Relaxed crystal structures

Cs3YBr6 (P21/c), relaxed in r2SCAN:
{"group": "P2_1/n", "cell": {"a": 8.276, "b": 8.94, "c": 11.966, "beta": 91.05}, "sites": [["Y", "2a", 0, 0, 0], ["Cs", "2d", 0, 0, 0.5], ["Cs", "4e", 0.5291, 0.9245, 0.2485], ["Br", "4e", 0.1111, 0.0427, 0.2198], ["Br", "4e", 0.7225, 0.1671, 0.0466], ["Br", "4e", 0.1584, 0.265, 0.9362]]}

Cs3LaBr6 (P21/c), relaxed in r2SCAN:
{"group": "P2_1/n", "cell": {"a": 8.442, "b": 9.138, "c": 12.045, "beta": 92.6}, "sites": [["La", "2a", 0, 0, 0], ["Cs", "2d", 0, 0, 0.5], ["Cs", "4e", 0.5308, 0.9248, 0.243], ["Br", "4e", 0.1275, 0.0581, 0.2271], ["Br", "4e", 0.716, 0.172, 0.0486], ["Br", "4e", 0.1624, 0.268, 0.9251]]}

Cs3LaBr6 (R-3c), relaxed in r2SCAN:
{"group": "R-3c", "cell": {"a": 13.881, "c": 17.083}, "sites": [["La", "6b", 0, 0, 0], ["Cs", "18e", 0.3629, 0, 0.25], ["Br", "36f", 0.1857, 0.0233, 0.0975]]}

Cs3LuBr6 (R-3c), relaxed in r2SCAN:
{"group": "R-3c", "cell": {"a": 13.519, "c": 16.974}, "sites": [["Lu", "6b", 0, 0, 0], ["Cs", "18e", 0.3584, 0, 0.25], ["Br", "36f", 0.1747, 0.0176, 0.0936]]}

Rb3LaBr6 (R-3c), relaxed in r2SCAN:
{"group": "R-3c", "cell": {"a": 13.505, "c": 16.051}, "sites": [["La", "6b", 0, 0, 0], ["Rb", "18e", 0.3694, 0, 0.25], ["Br", "36f", 0.1937, 0.0305, 0.1024]]}
